Relaxed structures from a DFT study of an adlayer of CH3C on Co/Si-terminated CoSi2(110)

They can include metastable forms and reference structures, such as a clean host or a free molecule. Learned potentials proposed many of the starting structures, and made any amorphous part.

A slab (C2Co30H3Si60), relaxed in rev-vdW-DF2 with the first 54 atoms held:
95
Lattice="11.3475 0 0 -3.7825 10.6985 0 0 0 25" pbc="T T F"
Co 0 0 6
Si 6.935 0.446 6
Si 9.456 1.337 6
Co 5.043 1.783 6
Si 0.63 2.229 6
Si 3.152 3.12 6
Co -1.261 3.566 6
Si 5.674 4.012 6
Si 8.195 4.904 6
Co 3.783 5.349 6
Si -0.63 5.795 6
Si 1.891 6.687 6
Co -2.522 7.132 6
Si 4.413 7.578 6
Si 6.935 8.47 6
Co 2.522 8.915 6
Si -1.891 9.361 6
Si 0.63 10.253 6
Si 1.261 0.446 7.891
Co 8.195 0.892 7.891
Si 3.783 1.337 7.891
Si 6.304 2.229 7.891
Co 1.891 2.675 7.891
Si 8.826 3.12 7.891
Si 0 4.012 7.891
Co 6.935 4.458 7.891
Si 2.522 4.904 7.891
Si 5.043 5.795 7.891
Co 0.63 6.241 7.891
Si 7.565 6.687 7.891
Si -1.261 7.578 7.891
Co 5.674 8.024 7.891
Si 1.261 8.47 7.891
Si 3.782 9.361 7.891
Co -0.63 9.807 7.891
Si 6.304 10.253 7.891
Co 0 0 9.783
Si 6.935 0.446 9.783
Si 9.456 1.337 9.783
Co 5.043 1.783 9.783
Si 0.63 2.229 9.783
Si 3.152 3.12 9.783
Co -1.261 3.566 9.783
Si 5.674 4.012 9.783
Si 8.195 4.904 9.783
Co 3.783 5.349 9.783
Si -0.63 5.795 9.783
Si 1.891 6.687 9.783
Co -2.522 7.132 9.783
Si 4.413 7.578 9.783
Si 6.935 8.47 9.783
Co 2.522 8.915 9.783
Si -1.891 9.361 9.783
Si 0.63 10.253 9.783
Co 8.198 0.898 11.638
Co 1.906 2.676 11.624
Co 6.922 4.455 11.623
Co 5.681 8.018 11.643
Si 1.231 0.458 11.711
Si 3.794 1.347 11.691
Si 6.293 2.232 11.689
Si 8.834 3.139 11.703
Si -0.008 3.987 11.703
Si 2.535 4.899 11.687
Si 5.035 5.788 11.691
Co 0.626 6.233 11.656
Si 7.589 6.676 11.709
Si -1.269 7.579 11.697
Si 1.262 8.472 11.685
Si 3.782 9.36 11.686
Co -0.638 9.815 11.658
Si 6.309 10.254 11.699
Si 6.891 0.469 13.515
Si 9.419 1.33 13.532
Si -0.631 5.79 13.517
Si 1.963 6.674 13.498
Si 4.393 7.533 13.513
Si 6.924 8.459 13.53
Co 2.525 8.916 13.547
Si -1.911 9.367 13.516
Si 0.677 10.304 13.501
Co 5.026 1.849 13.578
Si 0.638 2.229 13.625
Si 2.914 3.033 13.6
Co 10.085 3.56 13.572
Si 5.919 4.101 13.603
Si 8.188 4.899 13.626
Co 3.805 5.286 13.577
Co -2.507 7.14 13.582
Co 7.536 10.693 13.585
C 4.416 3.572 14.593
C 4.42 3.555 16.119
H 4.953 2.672 16.506
H 3.393 3.53 16.515
H 4.917 4.452 16.522

A slab (C8Co30H12Si60), relaxed in rev-vdW-DF2 with the first 54 atoms held:
110
Lattice="11.3475 0 0 -3.7825 10.6985 0 0 0 25" pbc="T T F"
Co 0 0 6
Si 6.935 0.446 6
Si 9.456 1.337 6
Co 5.043 1.783 6
Si 0.63 2.229 6
Si 3.152 3.12 6
Co -1.261 3.566 6
Si 5.674 4.012 6
Si 8.195 4.904 6
Co 3.783 5.349 6
Si -0.63 5.795 6
Si 1.891 6.687 6
Co -2.522 7.132 6
Si 4.413 7.578 6
Si 6.935 8.47 6
Co 2.522 8.915 6
Si -1.891 9.361 6
Si 0.63 10.253 6
Si 1.261 0.446 7.891
Co 8.195 0.892 7.891
Si 3.783 1.337 7.891
Si 6.304 2.229 7.891
Co 1.891 2.675 7.891
Si 8.826 3.12 7.891
Si 0 4.012 7.891
Co 6.935 4.458 7.891
Si 2.522 4.904 7.891
Si 5.043 5.795 7.891
Co 0.63 6.241 7.891
Si 7.565 6.687 7.891
Si -1.261 7.578 7.891
Co 5.674 8.024 7.891
Si 1.261 8.47 7.891
Si 3.782 9.361 7.891
Co -0.63 9.807 7.891
Si 6.304 10.253 7.891
Co 0 0 9.783
Si 6.935 0.446 9.783
Si 9.456 1.337 9.783
Co 5.043 1.783 9.783
Si 0.63 2.229 9.783
Si 3.152 3.12 9.783
Co -1.261 3.566 9.783
Si 5.674 4.012 9.783
Si 8.195 4.904 9.783
Co 3.783 5.349 9.783
Si -0.63 5.795 9.783
Si 1.891 6.687 9.783
Co -2.522 7.132 9.783
Si 4.413 7.578 9.783
Si 6.935 8.47 9.783
Co 2.522 8.915 9.783
Si -1.891 9.361 9.783
Si 0.63 10.253 9.783
Si 3.76 1.327 11.649
Co 1.857 2.627 11.616
Si 8.763 3.152 11.632
Co 5.675 8.034 11.644
Co -0.577 9.766 11.626
Si 1.28 0.373 11.682
Co 8.204 0.936 11.721
Si 6.269 2.292 11.654
Si -0.021 3.952 11.655
Co 6.897 4.534 11.711
Si 2.51 4.864 11.653
Si 4.972 5.834 11.686
Co 0.658 6.196 11.729
Si -1.228 7.559 11.654
Si 1.329 8.473 11.71
Si 3.786 9.394 11.658
Si 6.349 10.247 11.705
Si 7.635 6.731 11.754
Si 6.713 0.616 13.511
Co 4.899 1.896 13.491
Si 0.76 2.206 13.524
Co 10.006 3.325 13.511
Si 5.461 4.091 13.464
Si 8.258 4.888 13.538
Si -0.677 5.471 13.516
Si 0.653 10.284 13.541
Si 3.042 3.221 13.596
Co 3.614 5.477 13.551
Co -2.28 7.168 13.646
Si 4.612 7.691 13.589
Si 7.04 8.411 13.572
Co 2.683 9.043 13.65
Si -1.771 9.398 13.553
Co -3.672 10.64 13.609
Si 9.233 0.665 13.776
Si 1.355 7.075 13.764
C 10.61 1.658 14.574
C 3.062 7.148 14.58
C -0.274 6.806 14.71
C 4.059 10.538 14.737
C -0.608 1.758 16.097
C 3.188 7.032 16.103
C -0.492 6.928 16.198
C 3.961 10.41 16.236
H 0.374 2.159 16.393
H 2.964 6.005 16.435
H 4.205 7.274 16.449
H 9.967 2.425 16.515
H -1.492 6.565 16.488
H -0.413 7.977 16.529
H 10.628 0.771 16.576
H 2.489 7.708 16.62
H 4.693 9.689 16.635
H 2.958 10.083 16.552
H 7.936 0.681 16.73
H 0.247 6.34 16.77

A slab (C8Co30H12Si60), relaxed in rev-vdW-DF2 with the first 54 atoms held:
110
Lattice="11.3475 0 0 -3.7825 10.6985 0 0 0 25" pbc="T T F"
Co 0 0 6
Si 6.935 0.446 6
Si 9.456 1.337 6
Co 5.043 1.783 6
Si 0.63 2.229 6
Si 3.152 3.12 6
Co -1.261 3.566 6
Si 5.674 4.012 6
Si 8.195 4.904 6
Co 3.783 5.349 6
Si -0.63 5.795 6
Si 1.891 6.687 6
Co -2.522 7.132 6
Si 4.413 7.578 6
Si 6.935 8.47 6
Co 2.522 8.915 6
Si -1.891 9.361 6
Si 0.63 10.253 6
Si 1.261 0.446 7.891
Co 8.195 0.892 7.891
Si 3.783 1.337 7.891
Si 6.304 2.229 7.891
Co 1.891 2.675 7.891
Si 8.826 3.12 7.891
Si 0 4.012 7.891
Co 6.935 4.458 7.891
Si 2.522 4.904 7.891
Si 5.043 5.795 7.891
Co 0.63 6.241 7.891
Si 7.565 6.687 7.891
Si -1.261 7.578 7.891
Co 5.674 8.024 7.891
Si 1.261 8.47 7.891
Si 3.782 9.361 7.891
Co -0.63 9.807 7.891
Si 6.304 10.253 7.891
Co 0 0 9.783
Si 6.935 0.446 9.783
Si 9.456 1.337 9.783
Co 5.043 1.783 9.783
Si 0.63 2.229 9.783
Si 3.152 3.12 9.783
Co -1.261 3.566 9.783
Si 5.674 4.012 9.783
Si 8.195 4.904 9.783
Co 3.783 5.349 9.783
Si -0.63 5.795 9.783
Si 1.891 6.687 9.783
Co -2.522 7.132 9.783
Si 4.413 7.578 9.783
Si 6.935 8.47 9.783
Co 2.522 8.915 9.783
Si -1.891 9.361 9.783
Si 0.63 10.253 9.783
Co 1.873 2.674 11.631
Co 6.911 4.48 11.62
Co 5.696 8.037 11.625
Si 3.802 9.367 11.645
Co -0.6 9.768 11.632
Si 1.26 0.405 11.681
Co 8.182 0.917 11.722
Si 3.763 1.322 11.674
Si 6.269 2.269 11.661
Si 8.812 3.123 11.659
Si -0.038 3.992 11.69
Si 2.549 4.899 11.706
Si 5.013 5.818 11.696
Co 0.648 6.233 11.709
Si 7.599 6.687 11.694
Si -1.264 7.555 11.696
Si 1.327 8.491 11.74
Si 6.339 10.267 11.687
Si 6.713 0.604 13.491
Si 0.709 2.121 13.541
Si 5.874 4.105 13.55
Si -0.711 5.693 13.502
Si 2.016 6.755 13.478
Co 4.911 1.907 13.556
Si 2.845 3.12 13.637
Co 10.03 3.446 13.557
Si 8.232 4.899 13.552
Co 3.822 5.327 13.622
Co -2.519 7.124 13.6
Si 4.487 7.533 13.612
Si 6.773 8.401 13.56
Co 2.72 8.981 13.609
Si -1.647 9.473 13.583
Si 0.655 10.289 13.606
Co -3.688 10.587 13.62
Si 9.216 0.623 13.773
C 10.518 1.7 14.577
C 4.389 3.595 14.6
C -3.064 8.806 14.617
C 4.025 10.479 14.712
C 10.614 1.831 16.099
C 4.45 3.538 16.122
C -3.061 8.76 16.14
C 3.899 10.272 16.201
H 0.22 2.285 16.411
H 4.751 2.538 16.475
H 9.8 2.468 16.487
H 5.176 4.269 16.513
H -2.429 7.936 16.51
H 7.268 8.602 16.53
H 2.875 9.972 16.48
H 10.533 0.851 16.596
H 3.466 3.77 16.562
H 4.58 9.48 16.554
H -2.673 9.698 16.567
H 7.919 0.493 16.765

A slab (C8Co30H12Si60), relaxed in rev-vdW-DF2 with the first 54 atoms held:
110
Lattice="11.3475 0 0 -3.7825 10.6985 0 0 0 25" pbc="T T F"
Co 0 0 6
Si 6.935 0.446 6
Si 9.456 1.337 6
Co 5.043 1.783 6
Si 0.63 2.229 6
Si 3.152 3.12 6
Co -1.261 3.566 6
Si 5.674 4.012 6
Si 8.195 4.904 6
Co 3.783 5.349 6
Si -0.63 5.795 6
Si 1.891 6.687 6
Co -2.522 7.132 6
Si 4.413 7.578 6
Si 6.935 8.47 6
Co 2.522 8.915 6
Si -1.891 9.361 6
Si 0.63 10.253 6
Si 1.261 0.446 7.891
Co 8.195 0.892 7.891
Si 3.783 1.337 7.891
Si 6.304 2.229 7.891
Co 1.891 2.675 7.891
Si 8.826 3.12 7.891
Si 0 4.012 7.891
Co 6.935 4.458 7.891
Si 2.522 4.904 7.891
Si 5.043 5.795 7.891
Co 0.63 6.241 7.891
Si 7.565 6.687 7.891
Si -1.261 7.578 7.891
Co 5.674 8.024 7.891
Si 1.261 8.47 7.891
Si 3.782 9.361 7.891
Co -0.63 9.807 7.891
Si 6.304 10.253 7.891
Co 0 0 9.783
Si 6.935 0.446 9.783
Si 9.456 1.337 9.783
Co 5.043 1.783 9.783
Si 0.63 2.229 9.783
Si 3.152 3.12 9.783
Co -1.261 3.566 9.783
Si 5.674 4.012 9.783
Si 8.195 4.904 9.783
Co 3.783 5.349 9.783
Si -0.63 5.795 9.783
Si 1.891 6.687 9.783
Co -2.522 7.132 9.783
Si 4.413 7.578 9.783
Si 6.935 8.47 9.783
Co 2.522 8.915 9.783
Si -1.891 9.361 9.783
Si 0.63 10.253 9.783
Co 8.191 0.91 11.639
Co 1.88 2.675 11.631
Co 0.641 6.241 11.631
Co 5.678 8.006 11.639
Co -0.63 9.807 11.635
Si 1.234 0.431 11.696
Si 3.8 1.346 11.692
Si 6.284 2.225 11.698
Si 8.851 3.134 11.701
Si -0.015 4.012 11.694
Co 6.934 4.458 11.676
Si 2.537 4.904 11.694
Si 5.018 5.782 11.701
Si 7.585 6.691 11.698
Si -1.279 7.569 11.692
Si 1.288 8.484 11.696
Si 3.752 9.351 11.697
Si 6.335 10.263 11.697
Si 5.607 3.991 13.507
Si 8.262 4.925 13.507
Co 0.014 0.008 13.632
Si 7.152 0.399 13.592
Si 9.36 1.211 13.578
Co 5.055 1.736 13.591
Si 0.891 2.22 13.564
Si 3.208 3.128 13.559
Co -1.218 3.533 13.598
Co 3.739 5.383 13.599
Si -0.686 5.787 13.559
Si 1.631 6.695 13.563
Co -2.534 7.179 13.591
Si 4.51 7.704 13.578
Si 6.717 8.516 13.592
Co 2.507 8.907 13.632
Si -1.758 9.484 13.587
Si 0.497 10.13 13.587
C -0.585 1.857 14.644
C 3.107 7.059 14.644
C 5.666 0.072 14.663
C 8.203 8.845 14.663
C 5.645 0.141 16.181
C -0.614 1.919 16.164
C 3.136 6.996 16.163
C 8.224 8.776 16.181
H 5.673 1.185 16.531
H -0.618 2.962 16.521
H 3.193 5.955 16.519
H 8.207 7.731 16.531
H 0.267 1.419 16.597
H 9.833 1.424 16.559
H 2.229 7.449 16.594
H 4.009 7.537 16.562
H -2.214 9.249 16.583
H 7.352 9.291 16.616
H 2.728 10.314 16.616
H 0.947 10.375 16.582

A slab (C8Co30H12Si60), relaxed in rev-vdW-DF2 with the first 54 atoms held:
110
Lattice="11.3475 0 0 -3.7825 10.6985 0 0 0 25" pbc="T T F"
Co 0 0 6
Si 6.935 0.446 6
Si 9.456 1.337 6
Co 5.043 1.783 6
Si 0.63 2.229 6
Si 3.152 3.12 6
Co -1.261 3.566 6
Si 5.674 4.012 6
Si 8.195 4.904 6
Co 3.783 5.349 6
Si -0.63 5.795 6
Si 1.891 6.687 6
Co -2.522 7.132 6
Si 4.413 7.578 6
Si 6.935 8.47 6
Co 2.522 8.915 6
Si -1.891 9.361 6
Si 0.63 10.253 6
Si 1.261 0.446 7.891
Co 8.195 0.892 7.891
Si 3.783 1.337 7.891
Si 6.304 2.229 7.891
Co 1.891 2.675 7.891
Si 8.826 3.12 7.891
Si 0 4.012 7.891
Co 6.935 4.458 7.891
Si 2.522 4.904 7.891
Si 5.043 5.795 7.891
Co 0.63 6.241 7.891
Si 7.565 6.687 7.891
Si -1.261 7.578 7.891
Co 5.674 8.024 7.891
Si 1.261 8.47 7.891
Si 3.782 9.361 7.891
Co -0.63 9.807 7.891
Si 6.304 10.253 7.891
Co 0 0 9.783
Si 6.935 0.446 9.783
Si 9.456 1.337 9.783
Co 5.043 1.783 9.783
Si 0.63 2.229 9.783
Si 3.152 3.12 9.783
Co -1.261 3.566 9.783
Si 5.674 4.012 9.783
Si 8.195 4.904 9.783
Co 3.783 5.349 9.783
Si -0.63 5.795 9.783
Si 1.891 6.687 9.783
Co -2.522 7.132 9.783
Si 4.413 7.578 9.783
Si 6.935 8.47 9.783
Co 2.522 8.915 9.783
Si -1.891 9.361 9.783
Si 0.63 10.253 9.783
Co 8.195 0.892 11.639
Co 1.885 2.671 11.636
Co 6.941 4.462 11.635
Co 0.63 6.241 11.639
Co 5.667 8.02 11.635
Co -0.624 9.81 11.636
Si 1.248 0.437 11.698
Si 3.795 1.346 11.698
Si 6.276 2.227 11.7
Si 8.858 3.127 11.697
Si -0.033 4.005 11.698
Si 2.55 4.906 11.7
Si 5.031 5.786 11.698
Si 7.577 6.695 11.698
Si -1.289 7.575 11.7
Si 1.294 8.476 11.698
Si 3.75 9.355 11.697
Si 6.332 10.255 11.699
Co -0.001 0.053 13.601
Si 7.102 0.439 13.582
Si 9.289 1.344 13.582
Co 5.045 1.73 13.601
Si 0.83 2.409 13.569
Si 3.198 3.149 13.571
Co -1.262 3.566 13.644
Si 5.629 3.984 13.572
Si 7.995 4.726 13.569
Co 3.782 5.403 13.601
Si -0.463 5.789 13.581
Si 1.724 6.692 13.581
Co 8.826 7.078 13.601
Si 4.613 7.756 13.569
Si 6.979 8.498 13.572
Co 2.523 8.915 13.644
Si -1.937 9.333 13.571
Si 0.431 10.073 13.569
C 5.601 0.027 14.633
C -0.557 1.755 14.633
C 9.385 5.374 14.632
C 3.223 7.107 14.632
C 5.575 0.103 16.152
C -0.531 1.68 16.152
C 9.358 5.451 16.152
C 3.25 7.03 16.152
H 0.135 0.872 16.499
H 4.929 0.927 16.498
H 3.816 6.148 16.496
H 8.781 6.326 16.497
H 6.585 0.275 16.555
H 9.81 1.482 16.553
H -0.169 2.624 16.59
H 8.894 4.551 16.586
H -0.97 5.54 16.559
H 2.229 6.954 16.559
H 3.725 7.924 16.585
H 1.406 9.866 16.59

A slab (C12Co30H18Si60), relaxed in rev-vdW-DF2 with the first 54 atoms held:
120
Lattice="11.3475 0 0 -3.7825 10.6985 0 0 0 25" pbc="T T F"
Co 0 0 6
Si 6.935 0.446 6
Si 9.456 1.337 6
Co 5.043 1.783 6
Si 0.63 2.229 6
Si 3.152 3.12 6
Co -1.261 3.566 6
Si 5.674 4.012 6
Si 8.195 4.904 6
Co 3.783 5.349 6
Si -0.63 5.795 6
Si 1.891 6.687 6
Co -2.522 7.132 6
Si 4.413 7.578 6
Si 6.935 8.47 6
Co 2.522 8.915 6
Si -1.891 9.361 6
Si 0.63 10.253 6
Si 1.261 0.446 7.891
Co 8.195 0.892 7.891
Si 3.783 1.337 7.891
Si 6.304 2.229 7.891
Co 1.891 2.675 7.891
Si 8.826 3.12 7.891
Si 0 4.012 7.891
Co 6.935 4.458 7.891
Si 2.522 4.904 7.891
Si 5.043 5.795 7.891
Co 0.63 6.241 7.891
Si 7.565 6.687 7.891
Si -1.261 7.578 7.891
Co 5.674 8.024 7.891
Si 1.261 8.47 7.891
Si 3.782 9.361 7.891
Co -0.63 9.807 7.891
Si 6.304 10.253 7.891
Co 0 0 9.783
Si 6.935 0.446 9.783
Si 9.456 1.337 9.783
Co 5.043 1.783 9.783
Si 0.63 2.229 9.783
Si 3.152 3.12 9.783
Co -1.261 3.566 9.783
Si 5.674 4.012 9.783
Si 8.195 4.904 9.783
Co 3.783 5.349 9.783
Si -0.63 5.795 9.783
Si 1.891 6.687 9.783
Co -2.522 7.132 9.783
Si 4.413 7.578 9.783
Si 6.935 8.47 9.783
Co 2.522 8.915 9.783
Si -1.891 9.361 9.783
Si 0.63 10.253 9.783
Si 3.773 1.325 11.65
Co 1.888 2.633 11.61
Si 8.767 3.14 11.625
Si -0.01 3.949 11.648
Si -1.209 7.569 11.623
Co -0.589 9.783 11.63
Si 1.26 0.388 11.679
Co 8.187 0.94 11.715
Si 6.258 2.315 11.675
Co 6.896 4.526 11.686
Si 2.545 4.9 11.689
Si 4.982 5.798 11.732
Co 0.662 6.192 11.728
Si 7.63 6.736 11.73
Co 5.667 8.019 11.653
Si 1.321 8.485 11.702
Si 3.784 9.386 11.654
Si 6.331 10.248 11.697
Si 6.679 0.613 13.455
Co 4.87 1.912 13.541
Si 0.698 2.172 13.535
Co 10.027 3.313 13.505
Si 8.333 4.966 13.472
Si -0.633 5.459 13.542
Si -1.799 9.444 13.546
Si 0.632 10.313 13.543
Si 2.782 3.2 13.58
Co -2.201 7.21 13.604
Si 4.595 7.636 13.586
Si 7.059 8.408 13.558
Co 2.661 9.057 13.633
Co -3.719 10.638 13.602
Si 5.874 4.14 13.721
Co 3.703 5.391 13.66
Si 1.347 7.093 13.747
Si 9.182 0.65 13.778
C 10.541 1.64 14.582
C 4.28 3.587 14.57
C 3.042 7.133 14.57
C -0.276 6.86 14.697
C 3.995 10.559 14.73
C 7.271 4.473 14.847
C 10.669 1.751 16.103
C 4.271 3.463 16.094
C 3.118 7.08 16.1
C -0.497 7.026 16.181
C 3.858 10.477 16.23
C 7.499 4.468 16.327
H 0.304 2.154 16.397
H 4.917 2.634 16.428
H 9.897 2.42 16.518
H 3.253 3.265 16.466
H 2.794 6.094 16.473
H -1.525 6.748 16.47
H 4.143 7.254 16.466
H -0.344 8.075 16.488
H 2.834 10.203 16.531
H 10.557 0.767 16.587
H 4.637 4.383 16.576
H 8.554 4.672 16.575
H 2.464 7.836 16.566
H 7.872 0.747 16.708
H 4.545 9.73 16.662
H 7.231 3.501 16.786
H 6.889 5.236 16.836
H 0.189 6.399 16.778

A slab (C12Co30H18Si60), relaxed in rev-vdW-DF2 with the first 54 atoms held:
120
Lattice="11.3475 0 0 -3.7825 10.6985 0 0 0 25" pbc="T T F"
Co 0 0 6
Si 6.935 0.446 6
Si 9.456 1.337 6
Co 5.043 1.783 6
Si 0.63 2.229 6
Si 3.152 3.12 6
Co -1.261 3.566 6
Si 5.674 4.012 6
Si 8.195 4.904 6
Co 3.783 5.349 6
Si -0.63 5.795 6
Si 1.891 6.687 6
Co -2.522 7.132 6
Si 4.413 7.578 6
Si 6.935 8.47 6
Co 2.522 8.915 6
Si -1.891 9.361 6
Si 0.63 10.253 6
Si 1.261 0.446 7.891
Co 8.195 0.892 7.891
Si 3.783 1.337 7.891
Si 6.304 2.229 7.891
Co 1.891 2.675 7.891
Si 8.826 3.12 7.891
Si 0 4.012 7.891
Co 6.935 4.458 7.891
Si 2.522 4.904 7.891
Si 5.043 5.795 7.891
Co 0.63 6.241 7.891
Si 7.565 6.687 7.891
Si -1.261 7.578 7.891
Co 5.674 8.024 7.891
Si 1.261 8.47 7.891
Si 3.782 9.361 7.891
Co -0.63 9.807 7.891
Si 6.304 10.253 7.891
Co 0 0 9.783
Si 6.935 0.446 9.783
Si 9.456 1.337 9.783
Co 5.043 1.783 9.783
Si 0.63 2.229 9.783
Si 3.152 3.12 9.783
Co -1.261 3.566 9.783
Si 5.674 4.012 9.783
Si 8.195 4.904 9.783
Co 3.783 5.349 9.783
Si -0.63 5.795 9.783
Si 1.891 6.687 9.783
Co -2.522 7.132 9.783
Si 4.413 7.578 9.783
Si 6.935 8.47 9.783
Co 2.522 8.915 9.783
Si -1.891 9.361 9.783
Si 0.63 10.253 9.783
Co 1.891 2.651 11.626
Si 8.781 3.139 11.631
Co 6.916 4.511 11.639
Co 5.674 8.049 11.647
Co -0.594 9.756 11.64
Si 1.259 0.387 11.676
Co 8.181 0.934 11.715
Si 3.773 1.311 11.663
Si 6.259 2.292 11.661
Si -0.021 3.943 11.666
Si 2.544 4.902 11.717
Si 4.987 5.815 11.698
Co 0.661 6.198 11.719
Si 7.626 6.705 11.722
Si -1.246 7.539 11.674
Si 1.322 8.475 11.718
Si 3.772 9.39 11.66
Si 6.331 10.274 11.686
Si 6.701 0.6 13.465
Co 4.899 1.926 13.547
Si 0.69 2.118 13.504
Co 9.975 3.338 13.523
Si 5.809 4.157 13.523
Si -0.742 5.517 13.471
Si 2.823 3.171 13.624
Si 8.21 4.887 13.599
Co -2.397 7.141 13.639
Si 4.552 7.587 13.571
Si 6.854 8.312 13.587
Co 2.657 9.033 13.643
Si -1.66 9.456 13.569
Si 0.649 10.319 13.595
Co -3.701 10.58 13.595
Co 3.768 5.361 13.653
Si 9.211 0.641 13.771
Si 1.361 7.023 13.762
C 10.544 1.661 14.585
C 4.364 3.599 14.6
C 3.036 7.103 14.598
C -3.059 8.865 14.664
C 4.018 10.55 14.736
C -0.202 6.698 14.759
C 10.656 1.834 16.101
C 4.463 3.503 16.117
C 3.147 7.076 16.124
C -3.081 8.873 16.184
C 3.885 10.478 16.236
C -0.351 6.663 16.256
H 0.327 2.13 16.399
H 5.043 2.615 16.419
H 9.964 2.614 16.462
H 4.963 4.389 16.539
H 2.876 6.082 16.517
H 4.174 7.293 16.46
H 2.862 10.199 16.54
H 10.413 0.901 16.633
H 3.462 3.422 16.572
H -1.321 6.234 16.555
H 2.477 7.812 16.596
H 8.289 7.851 16.597
H -2.22 9.425 16.592
H 7.351 9.359 16.558
H 7.89 0.753 16.709
H 0.433 6.043 16.727
H -0.276 7.669 16.701
H 4.574 9.737 16.676

A slab (C12Co30H18Si60), relaxed in rev-vdW-DF2 with the first 54 atoms held:
120
Lattice="11.3475 0 0 -3.7825 10.6985 0 0 0 25" pbc="T T F"
Co 0 0 6
Si 6.935 0.446 6
Si 9.456 1.337 6
Co 5.043 1.783 6
Si 0.63 2.229 6
Si 3.152 3.12 6
Co -1.261 3.566 6
Si 5.674 4.012 6
Si 8.195 4.904 6
Co 3.783 5.349 6
Si -0.63 5.795 6
Si 1.891 6.687 6
Co -2.522 7.132 6
Si 4.413 7.578 6
Si 6.935 8.47 6
Co 2.522 8.915 6
Si -1.891 9.361 6
Si 0.63 10.253 6
Si 1.261 0.446 7.891
Co 8.195 0.892 7.891
Si 3.783 1.337 7.891
Si 6.304 2.229 7.891
Co 1.891 2.675 7.891
Si 8.826 3.12 7.891
Si 0 4.012 7.891
Co 6.935 4.458 7.891
Si 2.522 4.904 7.891
Si 5.043 5.795 7.891
Co 0.63 6.241 7.891
Si 7.565 6.687 7.891
Si -1.261 7.578 7.891
Co 5.674 8.024 7.891
Si 1.261 8.47 7.891
Si 3.782 9.361 7.891
Co -0.63 9.807 7.891
Si 6.304 10.253 7.891
Co 0 0 9.783
Si 6.935 0.446 9.783
Si 9.456 1.337 9.783
Co 5.043 1.783 9.783
Si 0.63 2.229 9.783
Si 3.152 3.12 9.783
Co -1.261 3.566 9.783
Si 5.674 4.012 9.783
Si 8.195 4.904 9.783
Co 3.783 5.349 9.783
Si -0.63 5.795 9.783
Si 1.891 6.687 9.783
Co -2.522 7.132 9.783
Si 4.413 7.578 9.783
Si 6.935 8.47 9.783
Co 2.522 8.915 9.783
Si -1.891 9.361 9.783
Si 0.63 10.253 9.783
Si 3.756 1.298 11.623
Co 1.892 2.638 11.64
Co 5.673 8.061 11.64
Si 3.809 9.401 11.623
Si 1.256 0.389 11.678
Co 8.153 0.959 11.722
Si 6.221 2.266 11.677
Si 8.819 3.143 11.67
Si -0.042 3.98 11.698
Co 6.906 4.497 11.676
Si 2.568 4.876 11.692
Si 4.997 5.823 11.692
Co 0.659 6.202 11.676
Si 7.607 6.719 11.698
Si -1.254 7.556 11.671
Si 1.343 8.433 11.677
Co -0.588 9.74 11.722
Si 6.309 10.31 11.678
Si 6.714 0.582 13.469
Si 0.671 2.197 13.522
Si 5.74 3.986 13.483
Si 8.249 4.971 13.534
Si -0.686 5.728 13.534
Si 1.825 6.714 13.483
Si 6.895 8.502 13.523
Si 0.851 10.119 13.467
Co 0 0 13.593
Co 4.766 1.764 13.598
Co 10.023 3.507 13.583
Co 3.782 5.35 13.606
Co -2.458 7.191 13.584
Co 2.799 8.938 13.597
Si 2.816 3.214 13.656
Si 4.75 7.487 13.655
Si 9.189 0.718 13.783
Si -1.623 9.983 13.784
C 10.497 1.787 14.593
C -2.93 8.913 14.594
C 4.361 3.578 14.662
C 3.205 7.122 14.662
C 3.539 0.116 14.759
C 4.027 10.588 14.76
C 10.629 1.891 16.115
C -3.061 8.81 16.115
C 4.442 3.583 16.177
C 3.121 7.124 16.177
C 3.645 0.206 16.259
C 3.926 10.497 16.26
H 0.265 2.293 16.409
H 7.304 8.407 16.411
H 9.86 2.564 16.528
H 5.152 2.825 16.547
H 4.787 4.563 16.544
H 2.733 6.161 16.545
H 2.444 7.913 16.543
H -2.29 8.139 16.529
H 4.635 0.568 16.58
H 10.511 0.909 16.602
H 3.46 3.378 16.633
H 4.109 7.288 16.635
H -2.945 9.793 16.602
H 2.931 10.154 16.586
H 7.887 0.778 16.739
H 2.892 0.896 16.677
H 4.67 9.795 16.673
H -0.297 9.922 16.738
